Relaxed structures from a DFT study of NO adsorbed on Ir(111), with a quarter layer of O in fcc hollows (2×2)

They can include metastable forms and reference structures, such as a clean host or a free molecule. Learned potentials proposed many of the starting structures, and made any amorphous part.

A slab (Ir64NO5), relaxed in rev-vdW-DF2 with the first 32 atoms held:
70
Lattice="10.9141 0 0 -5.4571 9.4519 0 0 0 25.1625" pbc="T T F"
Ir 0 1.575 5.032
Ir 2.729 1.575 5.032
Ir 5.457 1.575 5.032
Ir 8.186 1.575 5.032
Ir -1.364 3.938 5.032
Ir 1.364 3.938 5.032
Ir 4.092 3.938 5.032
Ir 6.821 3.938 5.032
Ir -2.729 6.302 5.032
Ir 0 6.302 5.032
Ir 2.729 6.302 5.032
Ir 5.457 6.302 5.032
Ir -4.092 8.664 5.032
Ir -1.364 8.664 5.032
Ir 1.364 8.664 5.032
Ir 4.092 8.664 5.032
Ir 1.364 0.788 7.26
Ir 4.092 0.788 7.26
Ir 6.821 0.788 7.26
Ir 9.55 0.788 7.26
Ir 0 3.15 7.26
Ir 2.729 3.15 7.26
Ir 5.457 3.15 7.26
Ir 8.186 3.15 7.26
Ir -1.364 5.514 7.26
Ir 1.364 5.514 7.26
Ir 4.092 5.514 7.26
Ir 6.821 5.514 7.26
Ir -2.729 7.877 7.26
Ir 0 7.877 7.26
Ir 2.729 7.877 7.26
Ir 5.457 7.877 7.26
Ir -1.364 2.363 9.438
Ir 4.099 2.362 9.44
Ir -2.723 4.722 9.438
Ir 0.001 4.725 9.438
Ir 2.734 4.727 9.436
Ir 5.459 4.724 9.439
Ir -4.09 7.088 9.439
Ir -5.454 9.447 9.436
Ir -2.724 9.448 9.44
Ir 1.368 2.361 9.461
Ir 6.825 2.358 9.464
Ir -1.358 7.089 9.464
Ir 1.367 7.106 9.468
Ir 4.093 7.089 9.466
Ir 0.019 9.441 9.463
Ir 2.715 9.44 9.468
Ir -1.361 3.936 11.632
Ir 4.095 3.94 11.629
Ir -4.092 8.662 11.629
Ir 0.056 1.605 11.699
Ir 2.672 1.608 11.7
Ir 5.495 1.641 11.698
Ir 8.151 1.63 11.692
Ir 1.366 3.875 11.699
Ir 6.823 3.895 11.7
Ir -2.691 6.321 11.7
Ir -0.065 6.303 11.691
Ir 2.796 6.301 11.696
Ir 5.42 6.323 11.705
Ir -1.402 8.599 11.697
Ir 4.126 8.606 11.696
Ir 1.36 8.666 11.885
O 4.083 0.793 12.922
O 9.562 0.795 12.928
O 1.363 5.5 12.928
O 6.826 5.511 12.951
N 1.357 8.668 13.655
O 1.346 8.675 14.812

A slab (Ir64NO5), relaxed in vdW-DF2 with the first 32 atoms held:
70
Lattice="11.2731 0 0 -5.6365 9.7628 0 0 0 25.99" pbc="T T F"
Ir 0 1.627 5.198
Ir 2.818 1.627 5.198
Ir 5.637 1.627 5.198
Ir 8.455 1.627 5.198
Ir -1.409 4.068 5.198
Ir 1.409 4.068 5.198
Ir 4.227 4.068 5.198
Ir 7.045 4.068 5.198
Ir -2.818 6.509 5.198
Ir 0 6.509 5.198
Ir 2.818 6.509 5.198
Ir 5.637 6.509 5.198
Ir -4.227 8.949 5.198
Ir -1.409 8.949 5.198
Ir 1.409 8.949 5.198
Ir 4.227 8.949 5.198
Ir 1.409 0.814 7.499
Ir 4.227 0.814 7.499
Ir 7.045 0.814 7.499
Ir 9.864 0.814 7.499
Ir 0 3.254 7.499
Ir 2.818 3.254 7.499
Ir 5.637 3.254 7.499
Ir 8.455 3.254 7.499
Ir -1.409 5.695 7.499
Ir 1.409 5.695 7.499
Ir 4.227 5.695 7.499
Ir 7.045 5.695 7.499
Ir -2.818 8.136 7.499
Ir 0 8.136 7.499
Ir 2.818 8.136 7.499
Ir 5.637 8.136 7.499
Ir 4.235 2.436 9.742
Ir 9.863 2.438 9.738
Ir -2.809 4.876 9.733
Ir 0.002 4.883 9.738
Ir 2.825 4.883 9.736
Ir 5.638 4.88 9.736
Ir -4.225 7.321 9.736
Ir -2.811 9.759 9.742
Ir 5.639 9.756 9.736
Ir 1.41 2.44 9.765
Ir 7.046 2.436 9.765
Ir -1.404 7.324 9.765
Ir 1.413 7.341 9.778
Ir 4.225 7.323 9.766
Ir 0.023 9.749 9.77
Ir 2.803 9.75 9.779
Ir -1.401 4.063 12.002
Ir 4.231 4.067 11.998
Ir -4.224 8.947 11.998
Ir 0.1 1.682 12.104
Ir 2.713 1.688 12.103
Ir 5.723 1.728 12.101
Ir 8.374 1.723 12.094
Ir 1.411 3.954 12.104
Ir 7.05 3.999 12.106
Ir -2.757 6.539 12.106
Ir -0.124 6.531 12.094
Ir 2.943 6.529 12.101
Ir 5.572 6.546 12.114
Ir -1.453 8.824 12.1
Ir 4.272 8.831 12.101
Ir 1.411 8.948 12.299
O 4.22 0.818 13.215
O 9.873 0.82 13.227
O 1.408 5.684 13.227
O 7.049 5.693 13.305
N 1.412 8.948 14.1
O 1.42 8.944 15.267

A slab (Ir64NO5), relaxed in RPBE with the first 32 atoms held:
70
Lattice="10.9911 0 0 -5.4956 9.5186 0 0 0 25.34" pbc="T T F"
Ir 0 1.586 5.068
Ir 2.748 1.586 5.068
Ir 5.496 1.586 5.068
Ir 8.244 1.586 5.068
Ir -1.373 3.966 5.068
Ir 1.373 3.966 5.068
Ir 4.121 3.966 5.068
Ir 6.869 3.966 5.068
Ir -2.748 6.346 5.068
Ir 0 6.346 5.068
Ir 2.748 6.346 5.068
Ir 5.496 6.346 5.068
Ir -4.121 8.725 5.068
Ir -1.373 8.725 5.068
Ir 1.373 8.725 5.068
Ir 4.121 8.725 5.068
Ir 1.373 0.794 7.311
Ir 4.121 0.794 7.311
Ir 6.869 0.794 7.311
Ir 9.617 0.794 7.311
Ir 0 3.173 7.311
Ir 2.748 3.173 7.311
Ir 5.496 3.173 7.311
Ir 8.244 3.173 7.311
Ir -1.373 5.553 7.311
Ir 1.373 5.553 7.311
Ir 4.121 5.553 7.311
Ir 6.869 5.553 7.311
Ir -2.748 7.932 7.311
Ir 0 7.932 7.311
Ir 2.748 7.932 7.311
Ir 5.496 7.932 7.311
Ir -1.374 2.379 9.501
Ir 1.378 2.377 9.524
Ir 4.129 2.378 9.503
Ir 6.873 2.373 9.531
Ir -2.742 4.755 9.5
Ir 0.001 4.759 9.501
Ir 2.754 4.761 9.499
Ir 5.497 4.757 9.501
Ir -4.119 7.138 9.501
Ir -1.366 7.139 9.531
Ir 4.121 7.139 9.533
Ir 1.377 7.158 9.533
Ir -5.493 9.513 9.499
Ir -2.743 9.514 9.503
Ir 0.02 9.507 9.527
Ir 2.733 9.506 9.533
Ir -1.371 3.964 11.707
Ir 4.124 3.968 11.704
Ir -4.121 8.723 11.704
Ir 0.058 1.618 11.779
Ir 2.689 1.62 11.781
Ir 8.21 1.641 11.773
Ir 5.533 1.654 11.779
Ir 1.376 3.9 11.779
Ir 6.871 3.923 11.782
Ir -0.064 6.347 11.772
Ir 2.814 6.344 11.777
Ir -2.71 6.365 11.782
Ir 5.458 6.367 11.787
Ir -1.413 8.66 11.778
Ir 4.155 8.668 11.777
Ir 1.372 8.726 12.003
O 4.106 0.802 13.014
O 9.637 0.806 13.022
O 1.372 5.529 13.022
O 6.874 5.55 13.045
N 1.374 8.725 13.775
O 1.376 8.725 14.938
